Relaxed structures: Ni5Al3 with Co on 3 of 15 Ni sites

The cell and atoms relaxed within their starting symmetry. The learned potential PET-MAD chose the sites of any additives.

The crystal (Al9Co3Ni12), relaxed in r2SCAN:
{"group": "C2", "cell": {"a": 10.548, "b": 6.471, "c": 8.318, "beta": 107.93}, "sites": [["Al", "2a", 0, 0.1703, 0], ["Al", "4c", 0.0745, 0.171, 0.3511], ["Al", "4c", 0.0922, 0.6619, 0.3158], ["Al", "4c", 0.1666, 0.6661, 0.6667], ["Al", "4c", 0.2413, 0.6673, 0.0175], ["Co", "2b", 0, 0.4423, 0.5], ["Co", "4c", 0.1686, 0.3921, 0.1664], ["Ni", "2a", 0, 0.665, 0], ["Ni", "2b", 0, 0.8921, 0.5], ["Ni", "4c", 0.0823, 0.916, 0.8334], ["Ni", "4c", 0.0841, 0.4162, 0.8334], ["Ni", "4c", 0.1649, 0.9418, 0.1671], ["Ni", "4c", 0.1667, 0.1665, 0.6668], ["Ni", "4c", 0.2488, 0.9163, 0.4989]]}
